Relaxed surfaces of Pd4Cu5 (Immm)

Miller indices refer to the conventional cell with roughly a = 2.7 Å, b = 8.2 Å, c = 10.9 Å. A slab's termination, or an adsorbate's site, needn't be the most stable one. Unless it was free, the lattice is the bulk crystal's, which may come from another functional.

A (011) slab (10 Cu and 8 Pd atoms), relaxed in RPBE with the first 6 atoms held:
18
Lattice="2.7863 0 0 1.3932 6.8558 0 0 0 25.3749" pbc="T T F"
Cu 2.786 5.491 11.521
Cu 2.786 0.862 11.628
Pd 1.393 3.225 11.642
Pd 1.393 5.996 13.733
Cu 2.786 3.76 13.815
Pd 1.393 1.523 13.897
Cu 1.393 1.934 7.19
Pd 2.785 4.192 7.21
Pd 1.393 6.572 7.333
Pd 2.786 2.422 9.377
Cu 1.392 4.796 9.427
Cu 1.393 0.158 9.524
Pd 1.393 4.317 15.993
Cu 2.786 6.655 16.016
Cu 2.786 2.028 16.086
Cu 2.786 0.519 18.105
Cu 1.394 2.738 18.128
Pd 2.786 5.101 18.268

A (011) slab with CO added as an adsorbate (1 C, 20 Cu, 1 O and 16 Pd atoms), relaxed in RPBE with the first 24 atoms held:
38
Lattice="5.5727 0 0 1.3932 6.8558 0 0 0 25.3749" pbc="T T F"
Pd 2.786 5.101 5.857
Pd 5.572 5.101 5.857
Cu 2.786 0.519 6.02
Cu 5.572 0.519 6.02
Cu 1.394 2.738 5.997
Cu 4.18 2.738 5.997
Cu 2.786 2.028 8.039
Cu 5.573 2.028 8.039
Pd 1.393 4.317 8.132
Pd 4.179 4.317 8.132
Cu 2.786 6.655 8.109
Cu 5.572 6.655 8.109
Pd 1.393 1.523 10.228
Pd 4.18 1.523 10.228
Cu 2.786 3.76 10.31
Cu 5.573 3.76 10.31
Pd 1.393 5.996 10.392
Pd 4.18 5.996 10.392
Cu 2.786 0.862 12.497
Cu 5.573 0.862 12.497
Pd 1.393 3.225 12.483
Pd 4.18 3.225 12.483
Cu 2.786 5.491 12.604
Cu 5.573 5.491 12.604
Cu 1.387 0.174 14.587
Cu 4.185 0.168 14.589
Pd 2.79 2.432 14.749
Cu 1.393 4.803 14.701
Cu 4.179 4.804 14.699
Pd 5.568 2.432 14.756
Pd 1.394 6.615 16.848
Pd 4.181 6.626 16.751
Cu 1.392 1.949 16.928
Cu 4.182 1.961 16.932
Pd 2.793 4.202 16.981
Pd 5.57 4.206 16.983
C 1.398 5.064 18.271
O 1.399 5.133 19.454

A (011) slab with CO added as an adsorbate (1 C, 20 Cu, 1 O and 16 Pd atoms), relaxed in RPBE with the first 24 atoms held:
38
Lattice="5.5727 0 0 1.3932 6.8558 0 0 0 25.3749" pbc="T T F"
Pd 2.786 5.101 5.857
Pd 5.572 5.101 5.857
Cu 2.786 0.519 6.02
Cu 5.572 0.519 6.02
Cu 1.394 2.738 5.997
Cu 4.18 2.738 5.997
Cu 2.786 2.028 8.039
Cu 5.573 2.028 8.039
Pd 1.393 4.317 8.132
Pd 4.179 4.317 8.132
Cu 2.786 6.655 8.109
Cu 5.572 6.655 8.109
Pd 1.393 1.523 10.228
Pd 4.18 1.523 10.228
Cu 2.786 3.76 10.31
Cu 5.573 3.76 10.31
Pd 1.393 5.996 10.392
Pd 4.18 5.996 10.392
Cu 2.786 0.862 12.497
Cu 5.573 0.862 12.497
Pd 1.393 3.225 12.483
Pd 4.18 3.225 12.483
Cu 2.786 5.491 12.604
Cu 5.573 5.491 12.604
Cu 1.391 0.172 14.612
Cu 4.181 0.164 14.607
Pd 2.784 2.418 14.74
Cu 1.399 4.813 14.686
Cu 4.172 4.811 14.688
Pd 5.572 2.439 14.752
Cu 1.392 2.001 16.929
Cu 4.182 2.015 16.933
Pd 2.785 4.227 16.873
Pd 1.399 6.654 16.874
Pd 4.175 6.654 16.874
Pd 5.574 4.24 16.95
C 5.571 5.859 18.242
O 5.571 5.901 19.426

A (011) slab with CO added as an adsorbate (1 C, 20 Cu, 1 O and 16 Pd atoms), relaxed in RPBE with the first 24 atoms held:
38
Lattice="5.5727 0 0 1.3932 6.8558 0 0 0 25.3749" pbc="T T F"
Cu 1.393 1.934 5.94
Cu 4.179 1.934 5.94
Pd 2.785 4.192 5.96
Pd 5.571 4.192 5.96
Pd 1.393 6.572 6.083
Pd 4.179 6.572 6.083
Pd 2.786 2.422 8.127
Pd 5.572 2.422 8.127
Cu 1.392 4.796 8.177
Cu 4.178 4.796 8.177
Cu 1.393 0.158 8.274
Cu 4.179 0.158 8.274
Cu 2.786 5.491 10.271
Cu 5.573 5.491 10.271
Cu 2.786 0.862 10.378
Cu 5.573 0.862 10.378
Pd 1.393 3.225 10.392
Pd 4.18 3.225 10.392
Pd 1.393 5.996 12.483
Pd 4.18 5.996 12.483
Pd 1.393 1.523 12.647
Pd 4.18 1.523 12.647
Cu 2.786 3.76 12.565
Cu 5.573 3.76 12.565
Pd 4.177 4.31 14.735
Cu 2.782 6.641 14.744
Cu 5.569 6.648 14.746
Cu 2.774 2.02 14.826
Cu 5.578 2.023 14.826
Pd 1.389 4.339 14.803
Cu 2.776 0.479 16.821
Cu 5.568 0.451 16.812
Cu 4.175 2.647 16.851
Cu 1.385 2.666 16.876
Pd 2.79 5.02 17.134
Pd 5.553 5.02 17.132
C 4.172 5.121 18.611
O 4.173 5.167 19.784

A (011) slab with CO added as an adsorbate (1 C, 20 Cu, 1 O and 16 Pd atoms), relaxed in RPBE with the first 24 atoms held:
38
Lattice="5.5727 0 0 1.3932 6.8558 0 0 0 25.3749" pbc="T T F"
Cu 1.393 1.934 5.94
Cu 4.179 1.934 5.94
Pd 2.785 4.192 5.96
Pd 5.571 4.192 5.96
Pd 1.393 6.572 6.083
Pd 4.179 6.572 6.083
Pd 2.786 2.422 8.127
Pd 5.572 2.422 8.127
Cu 1.392 4.796 8.177
Cu 4.178 4.796 8.177
Cu 1.393 0.158 8.274
Cu 4.179 0.158 8.274
Cu 2.786 5.491 10.271
Cu 5.573 5.491 10.271
Cu 2.786 0.862 10.378
Cu 5.573 0.862 10.378
Pd 1.393 3.225 10.392
Pd 4.18 3.225 10.392
Pd 1.393 5.996 12.483
Pd 4.18 5.996 12.483
Pd 1.393 1.523 12.647
Pd 4.18 1.523 12.647
Cu 2.786 3.76 12.565
Cu 5.573 3.76 12.565
Cu 2.785 6.639 14.749
Cu 5.569 6.644 14.747
Cu 2.782 2.024 14.83
Cu 5.572 2.024 14.822
Pd 1.397 4.328 14.769
Pd 4.17 4.327 14.767
Cu 2.788 0.457 16.814
Cu 5.562 0.453 16.811
Cu 1.373 2.653 16.862
Cu 4.191 2.655 16.861
Pd 5.568 5.032 17.034
Pd 2.782 4.987 17.152
C 2.774 5.092 19.045
O 2.769 5.159 20.198
